Relaxed point defects in La4O4SeS2 (Amm2)

Each is one defect in a periodic cell, named by the atoms that it adds and removes. Nearby atoms may have rearranged, and its site needn't be the most stable one. Unless it was free, the lattice is the bulk crystal's, which may come from another functional.

One interstitial S atom (La20O20S11Se5, charge +1, atomic moments summing to 0.7 μB), loosely relaxed in r2SCAN:
56
Lattice="-8.5313 -2.0338 6.513 -8.5313 -2.0338 -6.513 8.5313 -8.1352 0" pbc="T T T"
La -0.077 -10.176 -6.443
La -4.299 -6.075 -6.373
O -4.313 -8.13 -5.144
O -4.324 -4.052 -5.07
La -2.131 -8.164 -4.092
La -6.524 -4.045 -4.046
Se -0.042 -10.142 -2.411
Se -8.578 -6.127 -2.408
Se -0.469 -6.094 -2.324
S -3.314 -6.119 -1.961
S -3.153 -10.164 -1.945
S -5.313 -10.15 -1.932
S -11.741 -6.118 -1.934
S -5.524 -6.103 -1.922
S -5.391 -2.009 -1.937
S -3.243 -2.005 -1.946
S 1.988 -6.097 -1.641
La -8.572 -4.071 0.037
La -0.003 -8.157 0.085
La 4.211 -8.153 0.14
La -8.601 -8.109 0.087
La -12.855 -4.07 0.118
La -4.295 -4.064 0.107
La -0.009 -4.041 0.062
La -4.308 -8.13 0.168
O -10.684 -4.057 1.123
O -6.458 -4.083 1.128
O -2.138 -4.069 1.137
O -8.575 -10.153 1.247
O -0.039 -10.177 1.235
O 2.093 -8.165 1.212
O 6.347 -8.164 1.17
O -10.709 -8.101 1.185
O -6.464 -8.131 1.227
O -2.141 -8.132 1.214
O -8.569 -6.095 1.246
O -0.032 -6.101 1.234
O -15.007 -4.056 1.152
O 2.092 -4.022 1.173
O -0.045 -2.025 1.223
O -4.301 -10.199 1.408
O -4.302 -6.064 1.404
O -4.297 -2.045 1.438
La -6.493 -10.193 2.435
La -2.123 -10.195 2.428
La -10.668 -6.052 2.439
La -6.485 -6.075 2.439
La -2.119 -6.068 2.422
La 2.044 -6.044 2.415
La -6.48 -2.097 2.434
La -2.097 -2.045 2.457
Se -8.568 -4.06 4.106
S -4.43 -8.13 4.22
Se 0.324 -8.13 4.182
S -5.36 -4.089 4.564
S -1.886 -8.132 4.796

One interstitial S atom (La20O20S11Se5, charge +3, atomic moments summing to 0.7 μB), loosely relaxed in r2SCAN:
56
Lattice="-8.5313 -2.0338 6.513 -8.5313 -2.0338 -6.513 8.5313 -8.1352 0" pbc="T T T"
La 0.007 -10.14 -6.462
La -4.324 -6.093 -6.368
O -2.055 -10.122 -5.265
O -4.368 -8.202 -5.043
O -4.301 -4.06 -5.048
La -6.509 -4.053 -4.091
La -2.071 -8.074 -4.029
Se -8.603 -2.063 -2.502
Se -8.624 -6.095 -2.418
Se -0.055 -6.085 -2.42
S -4.93 -1.868 -2.088
S -5.272 -10.149 -2.039
S -3.131 -10.139 -1.908
S -3.291 -6.056 -1.922
S -5.442 -6.023 -1.888
S -2.055 -2.014 -1.727
S -6.527 -1.787 -0.833
La -0.337 -8.068 -0.079
La -8.595 -8.139 0.013
La -4.35 -8.122 0.135
La 4.522 -8.045 0.113
La -8.583 -4.101 0.091
La -0.048 -4.09 0.059
O 2.132 -8.691 0.242
La -4.282 -4.11 0.232
La -12.827 -4.043 0.157
O -10.706 -8.144 1.146
O -6.482 -8.145 1.129
O -8.566 -10.147 1.202
O -0.058 -10.121 1.17
O -2.209 -8.099 1.177
O 0.051 -6.18 1.198
O -8.582 -6.117 1.211
O -10.666 -4.066 1.214
O -2.132 -4.12 1.199
O 2.065 -4.061 1.202
O -14.981 -4.036 1.181
O -0.021 -2.036 1.2
O -6.462 -4.104 1.309
O -4.299 -10.144 1.446
O -4.27 -2.001 1.429
O -4.31 -6.103 1.49
La -6.509 -10.122 2.434
La -2.094 -10.138 2.441
La -10.632 -6.134 2.445
La -6.483 -2.078 2.437
La -6.509 -6.175 2.474
La -2.092 -6.105 2.519
La -2.078 -2.064 2.463
La 2.005 -5.95 2.562
Se 0.095 -8.153 4.02
Se -8.436 -4.07 4.137
S -3.335 -4.051 4.544
S -5.281 -8.142 4.583
S -3.138 -8.111 4.588
S -5.473 -4.043 4.656

One interstitial S atom (La20O20S11Se5, charge -1, atomic moments summing to 0.7 μB), loosely relaxed in r2SCAN:
56
Lattice="-8.5313 -2.0338 6.513 -8.5313 -2.0338 -6.513 8.5313 -8.1352 0" pbc="T T T"
O -4.272 -4.155 -4.964
La -2.157 -8.191 -4.235
La -6.55 -4.133 -4.079
S -4.474 -10.178 -3.642
Se -8.522 -6.108 -2.475
Se 0.016 -6.096 -2.483
Se -8.503 -2.047 -2.515
S -5.312 -2.107 -2.069
S -5.334 -6.26 -1.99
S -3.183 -6.251 -1.965
S -11.717 -5.954 -1.968
S -3.167 -2.101 -2.025
S -5.016 -10.162 -1.33
S -2.853 -10.166 -1.22
La -0.169 -8.134 -0.081
La 4.222 -8.137 -0.076
La -12.796 -8.051 0.022
La -8.493 -8.147 -0.005
La -17.005 -4.072 -0.031
La -8.634 -4.083 -0.026
La -4.286 -4.144 0.018
La -0.043 -4.044 -0.033
La -4.234 -8.073 0.393
La -12.759 -4.13 0.381
O 1.965 -8.132 0.748
O 6.442 -8.133 0.915
O -6.486 -4.089 1.002
O 2.068 -4.041 1.017
O -8.552 -10.18 1.133
O -0.052 -10.175 1.107
O -10.62 -8.15 1.07
O -8.543 -6.117 1.144
O -0.036 -6.075 1.104
O 4.252 -5.971 1.099
O -2.121 -4.048 1.091
O -4.287 -2.157 1.092
O -0.046 -2.028 1.142
O -6.457 -8.113 1.191
O -14.981 -4.103 1.19
O -2.088 -8.059 1.319
O -10.601 -4.15 1.281
O -4.274 -6.01 1.55
O -4.259 -10.176 1.731
La 2.07 -6.13 2.215
La -6.467 -2.008 2.205
La -2.166 -1.974 2.304
La -6.527 -6.031 2.422
La -6.532 -10.177 2.463
La -2 -10.173 2.483
La -10.543 -6.193 2.464
La -1.989 -6.008 2.472
Se 0.216 -8.129 4.03
Se -8.495 -4.054 4.04
S -5.271 -8.058 4.439
S -3.133 -8.068 4.504
S -5.338 -3.911 4.52

One interstitial S atom (La20O20S11Se5, charge -3, atomic moments summing to 0.7 μB), relaxed in r2SCAN:
56
Lattice="-8.5313 -2.0338 6.513 -8.5313 -2.0338 -6.513 8.5313 -8.1352 0" pbc="T T T"
O -6.444 -2.131 -5.206
O -4.256 -4.197 -4.904
La -2.118 -8.189 -4.304
La -6.577 -4.187 -4.007
S -4.256 -10.148 -3.837
Se -0.107 -10.159 -2.516
Se -8.863 -6.003 -2.47
Se 0.262 -6.045 -2.469
S -3.238 -2.125 -2.074
S -5.378 -2.114 -2.042
S -5.778 -6.303 -1.794
S -2.823 -6.308 -1.832
S -5.314 -10.248 -1.166
S -3.161 -10.249 -1.167
La -0.172 -8.103 -0.098
La 4.275 -8.119 -0.101
La -4.284 -4.205 -0.059
La -16.891 -4.075 -0.068
La -8.388 -8.113 -0.045
La -12.782 -8.015 0.012
La -8.585 -4.069 0
La -0.026 -4.07 -0.032
La -4.261 -8.074 0.291
La -12.778 -4.142 0.457
O 1.981 -8.111 0.726
O 6.566 -8.121 0.736
O -10.557 -8.116 1.03
O -2.115 -4.069 1.031
O -4.283 -2.219 1.018
O -8.476 -10.154 1.089
O -0.023 -10.146 1.093
O -0.01 -6.08 1.136
O 4.284 -5.889 1.06
O -6.463 -4.051 1.057
O 2.077 -4.063 1.081
O -0.002 -2.051 1.128
O -6.42 -8.085 1.239
O -8.496 -6.11 1.155
O -2.102 -8.079 1.273
O -10.566 -4.167 1.267
O -4.266 -6.015 1.525
O -4.24 -10.214 1.849
La 2.163 -6.166 2.247
La -2.184 -1.96 2.223
La -6.373 -1.937 2.191
La -6.484 -6.009 2.444
La -2.02 -6.02 2.445
La -6.491 -10.164 2.475
La -1.996 -10.16 2.475
La -10.504 -6.234 2.489
Se 0.164 -8.105 3.987
Se -8.602 -4.082 4.043
S -5.219 -8.025 4.43
S -3.06 -8.04 4.51
S -3.335 -3.879 4.487
S -5.511 -3.898 4.581

La in place of one O atom (La21O19S10Se5, charge +1), loosely relaxed in r2SCAN:
55
Lattice="-8.5313 -2.0338 6.513 -8.5313 -2.0338 -6.513 8.5313 -8.1352 0" pbc="T T T"
O -4.232 -8.155 -5.179
O -4.264 -4.042 -5.092
La -2.044 -8.137 -4.149
La -6.395 -4.034 -4.118
La -10.304 -3.95 -4.039
Se -0.095 -10.127 -2.487
Se -7.984 -6.086 -2.477
Se 0.115 -6.092 -2.488
S -5.162 -6.106 -2.093
S -5.392 -10.133 -1.983
S -3.246 -10.136 -2.012
S -3.373 -2.025 -2.031
S -2.931 -6.104 -1.878
S -5.567 -2.02 -1.848
S -10.954 -6.021 -1.501
La -8.64 -8.109 -0.096
La 0.032 -8.131 -0.11
La -8.639 -4.082 -0.06
La -4.278 -4.139 -0.108
La 0.096 -4.012 -0.061
La -12.781 -8.068 0.049
La 4.282 -8.075 0.03
La -4.282 -8.085 0.098
La -12.815 -4.05 0.069
O -6.49 -8.069 1.041
O -8.549 -10.158 1.07
O -0.06 -10.163 1.076
O -10.665 -8.154 1.142
O 2.132 -8.192 1.088
O 6.43 -8.197 1.064
O -2.073 -8.084 1.057
O -8.599 -6.08 1.118
O 0.062 -6.08 1.063
O 2.15 -4.078 1.06
O -10.687 -4.007 1.094
O 0.07 -2.016 1.126
O -14.945 -4.002 1.158
O -6.323 -4.035 1.282
O -2.205 -4.008 1.286
O -4.306 -10.086 1.377
O -4.265 -6.019 1.584
La -2.142 -10.155 2.377
La -6.513 -10.135 2.37
La -6.708 -6.203 2.398
La -1.813 -6.199 2.368
La -10.66 -6.092 2.4
La 2.148 -6.09 2.354
La -6.777 -1.946 2.468
La -4.245 -4.111 3.056
Se -0.02 -8.111 4.004
Se -9.029 -4.056 4.02
S -5.31 -8.099 4.491
S -3.154 -8.085 4.504
S -6.068 -3.947 5.009
La -8.446 -2.034 6.428

La in place of one O atom (La21O19S10Se5, charge +3), loosely relaxed in r2SCAN:
55
Lattice="-8.5313 -2.0338 6.513 -8.5313 -2.0338 -6.513 8.5313 -8.1352 0" pbc="T T T"
La -4.142 -6.201 -6.383
O -4.481 -4.008 -5.257
O -4.312 -8.067 -5.037
La -2.075 -8.08 -3.955
La -6.482 -4.104 -3.747
Se -8.474 -2.055 -2.486
Se -8.315 -6.068 -2.399
Se 0.073 -6.106 -2.448
S -5.305 -10.158 -1.966
S -3.157 -10.134 -1.954
S -5.18 -6.07 -1.975
S -5.289 -2.002 -1.968
S -3.017 -6.033 -1.869
S -3.144 -2.031 -1.905
S -11.053 -6.076 -1.843
La 8.071 -7.92 -0.098
La -0.07 -8.163 0.013
La -8.55 -8.101 0.024
La -0.351 -4.257 -0.035
La -8.531 -4.048 0.043
La -4.289 -8.131 0.133
La -12.592 -3.944 0.083
La 4.174 -8.118 0.156
La -4.326 -4.049 0.185
O 2.002 -3.964 0.927
O -0.037 -1.951 1.002
O -6.463 -8.142 1.127
O 2.039 -8.09 1.128
O -8.586 -10.164 1.188
O -0.023 -10.155 1.195
O -2.155 -8.158 1.171
O -10.654 -8.119 1.216
O 6.295 -8.059 1.232
O -8.566 -6.09 1.209
O -0.107 -6.109 1.194
O -6.457 -4.059 1.153
O -10.628 -4.046 1.203
O -2.2 -4.069 1.255
O -4.316 -10.211 1.443
O -4.304 -6.137 1.426
O -4.296 -1.983 1.438
La -6.524 -10.104 2.445
La -10.579 -6.09 2.439
La -6.475 -6.119 2.432
La 1.995 -6.058 2.39
La -6.489 -1.984 2.42
La -2.064 -10.131 2.469
La -2.144 -6.148 2.501
La -2.086 -2.002 2.451
Se -8.489 -4.054 4.014
Se 0.038 -8.078 4.054
S -4.707 -4.089 4.204
S -3.106 -8.174 4.618
S -5.263 -8.142 4.555
La -6.625 -3.977 6.238

La in place of one O atom (La21O19S10Se5, charge +5), loosely relaxed in r2SCAN:
55
Lattice="-8.5313 -2.0338 6.513 -8.5313 -2.0338 -6.513 8.5313 -8.1352 0" pbc="T T T"
La -8.431 -2.054 -6.46
La -4.176 -6.116 -6.398
O -4.181 -8.132 -5.167
O -4.111 -4.001 -5.048
La -2.03 -8.152 -4.123
La -6.249 -8.112 -3.994
La -6.374 -4.117 -4.019
S -4.106 -10.257 -2.502
Se -8.471 -6.178 -2.441
Se -0.107 -6.048 -2.421
Se -8.407 -2.05 -2.377
S -3.134 -2.1 -1.965
S -3.186 -6.205 -1.911
S -11.622 -6.107 -1.945
S -5.344 -6.124 -1.88
S 2.822 -6.129 -1.855
S -5.27 -2.044 -1.923
S -6.968 -10.17 -1.843
La -2.144 -9.968 -0.716
La 0.46 -7.821 -0.096
La -8.154 -4.33 -0.095
La 0.171 -4.011 0.023
La -8.487 -8.16 0.079
La 4.398 -8.167 0.144
La -12.886 -4.189 0.146
La -4.139 -4.086 0.116
La -4.448 -7.976 0.232
O -10.314 -3.532 0.725
O -1.751 -8.453 0.93
O 6.521 -8.157 1.135
O -1.959 -4.102 1.112
O -10.579 -8.142 1.185
O -8.487 -6.08 1.232
O 0.179 -6.088 1.231
O -14.867 -4.1 1.223
O -6.318 -4.009 1.203
O 2.248 -4.048 1.196
O 0.117 -2.046 1.221
O -8.452 -10.186 1.28
O -4.165 -10.153 1.284
O 2.204 -8.252 1.251
O -6.405 -8.074 1.279
O -4.096 -2.111 1.391
O -4.185 -6.116 1.492
La -1.939 -6.042 2.398
La -1.945 -2.068 2.408
La -6.443 -10.175 2.463
La -10.503 -6.188 2.506
La -6.447 -6.055 2.587
La -6.042 -2.033 2.624
La -2.206 -10.209 2.689
Se -8.495 -3.897 3.923
S -3.569 -8.177 4.428
Se -0.662 -8.129 4.369
S -5.241 -4.106 4.617

La in place of one O atom (La21O19S10Se5, charge +2, atomic moments summing to 0.3 μB), loosely relaxed in r2SCAN:
55
Lattice="-8.5313 -2.0338 6.513 -8.5313 -2.0338 -6.513 8.5313 -8.1352 0" pbc="T T T"
La -4.205 -5.988 -6.336
O -4.214 -8.129 -5.161
O -4.269 -4.01 -4.993
La -2.028 -8.145 -4.124
La -6.433 -4.021 -4.069
La -10.35 -3.995 -4.025
Se -0.082 -10.135 -2.529
Se -8.059 -6.121 -2.529
Se 0.098 -6.096 -2.531
S -5.175 -6.109 -2.075
S -5.378 -10.164 -1.989
S -3.236 -10.157 -2.015
S -3.355 -1.969 -1.991
S -2.967 -6.093 -1.89
S -5.546 -1.971 -1.827
S -10.998 -5.856 -1.43
La -8.696 -8.131 -0.151
La -8.857 -4.074 -0.18
La 0.388 -3.971 -0.22
La 0.139 -8.189 -0.142
La -4.278 -4.138 -0.108
La 4.296 -7.969 -0.024
La -4.272 -8.119 0.057
La -12.864 -4.04 0.101
O -8.593 -10.172 1.045
O -6.553 -8.102 0.954
O -1.983 -8.12 0.972
O 0.142 -6.052 0.954
O -8.624 -6.037 1.029
O -8.528 -2.088 1.048
O 2.209 -8.214 1.1
O 6.374 -8.222 1.059
O 2.217 -4.062 1.131
O -10.735 -3.968 1.13
O 0.026 -2.092 1.098
O -10.646 -8.125 1.194
O -14.994 -4.001 1.189
O -4.318 -10.061 1.407
O -4.263 -6.188 1.489
O -5.991 -3.999 1.531
O -2.557 -3.986 1.513
La -1.722 -6.217 2.199
La -6.543 -10.12 2.341
La -6.768 -6.25 2.253
La -2.121 -10.123 2.367
La -10.654 -6.054 2.441
La 2.164 -6.106 2.386
La -6.745 -1.982 2.519
La -4.267 -4.587 3.248
Se -0.032 -8.113 3.973
Se -8.991 -4.024 3.976
S -5.333 -7.9 4.463
S -3.167 -7.865 4.45
S -6.091 -3.955 5.134
La -8.483 -2.067 6.446

La in place of one O atom (La21O19S10Se5, charge +4, atomic moments summing to 0.4 μB), relaxed in r2SCAN:
55
Lattice="-8.5313 -2.0338 6.513 -8.5313 -2.0338 -6.513 8.5313 -8.1352 0" pbc="T T T"
La -4.139 -6.216 -6.382
O -4.575 -3.96 -5.275
O -4.32 -8.055 -5.033
La -2.075 -8.077 -3.952
La -6.475 -4.128 -3.65
Se 0.074 -6.098 -2.46
Se -8.423 -2.061 -2.493
Se -8.323 -6.082 -2.428
S -5.285 -10.16 -1.968
S -5.211 -6.1 -1.95
S -5.223 -2.007 -1.981
S -3.139 -10.13 -1.946
S -3.055 -6.03 -1.883
S -3.081 -2.031 -1.887
S -11.184 -6.083 -1.837
La 7.961 -7.91 -0.157
La -0.075 -8.161 0.007
La -8.531 -8.118 0.018
La -0.367 -4.245 -0.037
La -8.503 -4.053 0.033
La -4.281 -8.134 0.136
La -12.557 -3.93 0.082
La 4.149 -8.122 0.164
La -4.316 -4.047 0.198
O 1.987 -3.94 0.899
O -0.021 -1.883 0.994
O -6.455 -8.156 1.144
O 2.028 -8.091 1.126
O -6.448 -4.055 1.148
O -8.568 -10.207 1.164
O -0.023 -10.159 1.183
O -2.153 -8.166 1.176
O -10.647 -8.111 1.215
O 6.263 -8.052 1.244
O -8.55 -6.099 1.195
O -0.109 -6.101 1.177
O -10.61 -4.059 1.189
O -2.193 -4.056 1.271
O -4.293 -6.138 1.43
O -4.299 -1.983 1.447
O -4.323 -10.228 1.453
La -6.464 -6.115 2.417
La 1.983 -6.076 2.39
La -6.496 -1.982 2.42
La -6.519 -10.087 2.467
La -2.047 -10.136 2.464
La -2.132 -6.152 2.5
La -10.524 -6.088 2.455
La -2.091 -1.988 2.46
Se 0.039 -8.078 4.043
Se -8.446 -4.065 4.012
S -4.739 -4.085 4.199
S -3.106 -8.182 4.616
S -5.264 -8.144 4.558
La -6.619 -3.982 6.273

La in place of one Se atom (La21O20S10Se4, charge +1), relaxed in r2SCAN:
55
Lattice="-8.5313 -2.0338 6.513 -8.5313 -2.0338 -6.513 8.5313 -8.1352 0" pbc="T T T"
La -4.262 -6.113 -6.497
O -8.437 -3.761 -5.206
O 0.107 -8.439 -5.14
O -4.376 -8.09 -5.117
O -2.331 -10.188 -5.023
La -2.353 -8.004 -4.093
La -6.019 -4.134 -4.006
La -8.632 -2.104 -3.655
Se -0.162 -6.195 -2.456
Se -8.59 -5.916 -2.516
S -3.562 -2.095 -2.272
S -3.287 -6.109 -2.001
S -5.453 -6.179 -1.917
S 2.939 -6.082 -1.829
S -5.655 -10.37 -1.691
S -2.054 -10.17 -1.632
S -6.775 -1.999 -1.619
La -16.357 -3.937 -0.383
La -4.177 -8.192 0.038
La -0.032 -8.162 0.014
La -4.367 -4.052 -0.035
La -8.503 -4.033 0.003
La -8.439 -8.218 0.122
La 4.207 -8.163 0.093
La -12.58 -4.013 0.081
La 0.032 -3.936 0.129
O -10.598 -8.218 1.05
O -2.172 -3.987 1.031
O -2.104 -8.093 1.146
O -6.323 -8.209 1.21
O 2.102 -8.107 1.206
O -8.461 -6.152 1.154
O -0.004 -6.04 1.165
O -10.539 -4.098 1.177
O -6.422 -4.089 1.152
O 2.148 -3.991 1.174
O -0.001 -10.158 1.283
O -12.63 -6.164 1.331
O -4.271 -6.096 1.327
O -14.727 -4.067 1.341
O -4.389 -2.077 1.325
O -4.102 -10.141 1.39
La -6.422 -6.096 2.404
La -2.118 -6.096 2.358
La -2.422 -2.18 2.431
La -6.517 -2.025 2.43
La -2.012 -10.208 2.534
La -10.498 -6.07 2.468
La 1.967 -6.12 2.455
La -6.05 -10.089 2.553
Se -0.396 -8.033 4.132
Se -8.448 -4.081 4.123
S -3.414 -8.144 4.483
S -5.396 -4.06 4.58
S -3.223 -4.08 4.555

La in place of one Se atom (La21O20S10Se4, charge +3), loosely relaxed in r2SCAN:
55
Lattice="-8.5313 -2.0338 6.513 -8.5313 -2.0338 -6.513 8.5313 -8.1352 0" pbc="T T T"
O -4.23 -4.104 -5.151
O -6.494 -2.031 -5.183
O -0.058 -8.315 -5.064
O -8.574 -3.902 -5.121
La -2.412 -7.975 -4.126
La -6.205 -4.209 -4.051
La -0.065 -10.175 -3.647
Se -8.545 -6.005 -2.451
Se 0.111 -6.19 -2.402
S -4.256 -10.176 -2.273
S -3.642 -1.991 -2.247
S -5.298 -6.191 -1.997
S -11.754 -6.063 -1.946
S -3.143 -6.103 -1.938
S -2.218 -10.158 -1.689
S -6.903 -2.036 -1.568
La 4.186 -8.194 0.034
La -12.802 -8.102 -0.015
La -8.564 -4.109 0.047
La -4.389 -4.067 -0.04
La -8.531 -8.173 0.142
La -4.193 -8.082 0.119
La -0.034 -8.127 0.075
La -0.027 -4.025 0.063
La -12.782 -4.083 0.159
O -2.194 -4.041 1.043
O -6.377 -8.183 1.129
O -10.684 -8.129 1.138
O -6.459 -4.118 1.138
O 2.102 -4.022 1.081
O -2.116 -8.098 1.245
O 2.096 -8.108 1.154
O -8.531 -6.135 1.228
O -0.03 -6.057 1.205
O -10.67 -4.107 1.153
O -4.209 -10.143 1.314
O 6.377 -8.167 1.27
O 4.168 -6.05 1.276
O -4.384 -2.092 1.268
O -8.586 -2.048 1.261
O -4.27 -6.081 1.385
La -6.454 -6.085 2.437
La -2.095 -6.08 2.425
La 2.022 -6.087 2.381
La -2.403 -2.215 2.381
La -6.532 -2.07 2.382
La -2.07 -10.223 2.48
La -6.164 -10.053 2.493
La -10.582 -6.043 2.508
Se -8.496 -4.09 4.099
Se 0.452 -8.104 4.233
S -5.02 -8.124 4.458
S -5.383 -3.997 4.549
S -2.881 -8.142 4.655
La -8.629 -2.056 6.29

La in place of one Se atom (La21O20S10Se4, charge +5), relaxed in r2SCAN:
55
Lattice="-8.5313 -2.0338 6.513 -8.5313 -2.0338 -6.513 8.5313 -8.1352 0" pbc="T T T"
O -2.086 -10.185 -5.17
O -4.324 -8.076 -5.187
O -4.196 -4.133 -5.186
O -6.441 -2.026 -5.153
O -8.524 -3.853 -5.063
O -0.004 -8.365 -5.043
La -2.349 -7.962 -4.084
La -6.165 -4.248 -4.087
La -8.521 -2.053 -3.633
Se 0.086 -6.206 -2.438
Se -8.62 -5.978 -2.438
S -4.192 -10.18 -2.285
S -4.327 -2.025 -2.281
S -5.341 -6.157 -1.953
S -3.191 -6.051 -1.957
S -2.172 -10.155 -1.663
S -6.348 -2.037 -1.656
La -8.506 -8.178 0.077
La -4.161 -8.064 0.085
La 4.241 -8.125 0.148
La 0.025 -8.027 0.064
La -8.554 -4.169 0.068
La -4.368 -4.141 0.087
La -0.021 -4.015 0.079
La -12.775 -4.083 0.153
O 0.001 -10.166 1.114
O -10.639 -8.161 1.083
O -6.365 -8.161 1.08
O -2.168 -4.042 1.082
O 2.118 -4.049 1.089
O -2.056 -8.065 1.198
O 2.132 -8.088 1.176
O -8.525 -6.157 1.216
O -0.003 -6.042 1.223
O -10.662 -4.117 1.171
O -6.472 -4.137 1.201
O -4.166 -10.115 1.285
O -4.365 -2.088 1.29
O -4.267 -6.103 1.434
La -2.011 -10.146 2.361
La -6.15 -9.999 2.43
La -10.569 -6.132 2.421
La 2.048 -6.073 2.421
La -2.386 -2.201 2.431
La -6.521 -2.059 2.364
La -6.46 -6.12 2.466
La -2.073 -6.081 2.466
Se 0.39 -8.103 4.157
Se -8.929 -4.092 4.157
S -5.07 -8.173 4.497
S -3.47 -4.028 4.494
S -2.927 -8.208 4.623
S -5.611 -3.998 4.629
La -0.015 -10.17 6.273
La -4.263 -6.105 6.476

La in place of one Se atom (La21O20S10Se4, charge -3), loosely relaxed in r2SCAN:
55
Lattice="-8.5313 -2.0338 6.513 -8.5313 -2.0338 -6.513 8.5313 -8.1352 0" pbc="T T T"
La -4.232 -6.134 -6.451
La -8.542 -2.042 -6.392
O -4.319 -8.117 -5.146
O -8.557 -4.043 -5.138
La -6.192 -4.04 -4.184
La -2.109 -8.202 -4.14
La -8.574 -3.005 -2.717
Se -8.389 -6.105 -2.426
Se -0.027 -6.142 -2.422
S -5.262 -10.221 -2.095
S -3.298 -2.157 -2.078
S -11.584 -6.094 -1.96
S -5.327 -6.139 -2.024
S -3.129 -6.108 -1.969
S 3.064 -6.07 -1.983
S -2.049 -9.812 -1.488
S -6.556 -1.666 -1.514
La 4.1 -8.162 -0.056
La -4.211 -8.183 0.046
La -8.524 -8.132 0.003
La -12.681 -3.958 -0.03
La -4.37 -4.045 0.002
La -0.058 -8.139 0.081
La -0.03 -3.998 0.085
La -8.538 -4.07 0.185
O 6.23 -8.127 0.901
O -14.782 -4.061 0.939
O -8.53 -10.118 1.126
O -10.639 -8.163 1.103
O -6.398 -8.147 1.072
O -2.205 -3.996 1.087
O 2.134 -4.014 1.077
O -2.157 -8.082 1.233
O 2.052 -8.077 1.214
O -8.529 -6.129 1.25
O -0.04 -6.034 1.187
O -10.646 -4.081 1.226
O -6.411 -4.098 1.182
O -12.7 -6.127 1.324
O -4.409 -2.035 1.319
O -4.24 -10.157 1.408
O -0.038 -10.148 1.361
O -4.277 -6.087 1.365
La -2.387 -1.977 2.334
La -6.466 -10.219 2.388
La -6.432 -6.136 2.416
La -2.108 -6.067 2.411
La -2.107 -10.193 2.532
La -10.579 -6.105 2.495
La 2.066 -6.12 2.466
La -6.518 -1.973 2.518
Se -0.245 -8.101 4.106
Se -8.297 -4.077 4.147
S -3.281 -8.098 4.491
S -5.227 -4.092 4.494

La in place of one Se atom (La21O20S10Se4, charge +4, atomic moments summing to 0.6 μB), loosely relaxed in r2SCAN:
55
Lattice="-8.5313 -2.0338 6.513 -8.5313 -2.0338 -6.513 8.5313 -8.1352 0" pbc="T T T"
O -2.074 -10.186 -5.184
O -4.307 -8.089 -5.183
O 0.005 -8.348 -5.038
O -8.5 -3.859 -5.03
La -2.341 -7.987 -4.07
La -6.144 -4.234 -4.123
La -8.509 -2.047 -3.571
Se 0.1 -6.19 -2.426
Se -8.631 -5.999 -2.416
S -4.706 -10.196 -2.267
S -4.278 -2.029 -2.279
S -5.335 -6.123 -1.961
S -3.185 -6.032 -1.969
S -6.319 -2.042 -1.683
S -1.914 -10.143 -1.618
La -4.144 -8.119 0.024
La 0.009 -8.081 0.049
La -8.503 -8.17 0.075
La 4.252 -8.125 0.138
La -8.536 -4.103 0.062
La -4.343 -4.132 0.094
La -12.743 -4.038 0.089
La -0.011 -4.031 0.103
O -6.356 -8.17 1.047
O -10.628 -8.168 1.083
O 2.13 -8.094 1.137
O 2.134 -4.061 1.101
O -2.154 -4.033 1.102
O -2.064 -8.078 1.19
O -8.513 -6.138 1.203
O -0.005 -6.063 1.215
O -10.644 -4.102 1.162
O -6.441 -4.12 1.211
O -8.499 -2.027 1.208
O -4.154 -10.118 1.295
O -12.71 -6.154 1.292
O -14.937 -4.043 1.305
O -4.338 -2.072 1.29
O -4.258 -6.117 1.395
La -2.001 -10.141 2.385
La -6.153 -9.998 2.397
La -10.56 -6.124 2.399
La -6.44 -6.124 2.425
La -2.073 -6.092 2.442
La 2.062 -6.112 2.437
La -6.478 -2.026 2.411
La -2.376 -2.172 2.456
Se 0.277 -8.11 4.148
Se -9.027 -4.099 4.234
S -3.557 -4.056 4.45
S -5.101 -8.166 4.499
S -2.952 -8.191 4.615
S -5.692 -4.045 4.651
La -8.494 -2.037 6.326
La -4.255 -6.114 6.491

La in place of one Se atom (La21O20S10Se4, charge -2, atomic moments summing to 0.5 μB), loosely relaxed in r2SCAN:
55
Lattice="-8.5313 -2.0338 6.513 -8.5313 -2.0338 -6.513 8.5313 -8.1352 0" pbc="T T T"
La -4.229 -6.135 -6.458
La -8.545 -2.04 -6.439
O -4.309 -8.12 -5.15
O -8.548 -3.988 -5.101
La -6.146 -4.064 -4.161
La -2.143 -8.197 -4.126
La -8.578 -2.963 -2.794
Se -8.405 -6.078 -2.426
Se -0.015 -6.121 -2.424
S -5.209 -10.249 -2.132
S -3.345 -2.142 -2.109
S -5.308 -6.151 -2.024
S -11.606 -6.095 -1.957
S -3.137 -6.104 -1.979
S 3.091 -6.073 -1.995
S -2.018 -9.82 -1.5
S -6.58 -1.676 -1.54
La 4.101 -8.171 -0.057
La -4.203 -8.186 0.038
La -8.531 -8.146 0.025
La -12.688 -3.962 -0.019
La -4.374 -4.042 -0.007
La -0.06 -8.13 0.066
La -0.03 -3.989 0.121
La -8.538 -4.059 0.168
O 6.253 -8.134 0.94
O -14.817 -4.066 1.004
O -10.634 -8.18 1.117
O -6.403 -8.166 1.081
O -2.21 -3.985 1.102
O 2.142 -4.003 1.096
O -8.534 -10.178 1.184
O -2.156 -8.082 1.23
O 2.05 -8.075 1.198
O -8.53 -6.117 1.231
O -0.041 -6.032 1.195
O -10.641 -4.079 1.208
O -6.424 -4.097 1.173
O -0.041 -10.15 1.346
O -12.693 -6.128 1.322
O -4.417 -2.036 1.31
O -4.251 -10.157 1.4
O -4.281 -6.09 1.354
La -6.437 -10.201 2.397
La -6.433 -6.123 2.409
La -2.113 -6.069 2.415
La -2.434 -1.994 2.364
La -2.102 -10.195 2.52
La -10.568 -6.092 2.495
La 2.07 -6.13 2.468
La -6.529 -1.976 2.507
Se -0.216 -8.109 4.119
Se -8.317 -4.077 4.151
S -3.269 -8.11 4.499
S -5.236 -4.089 4.504
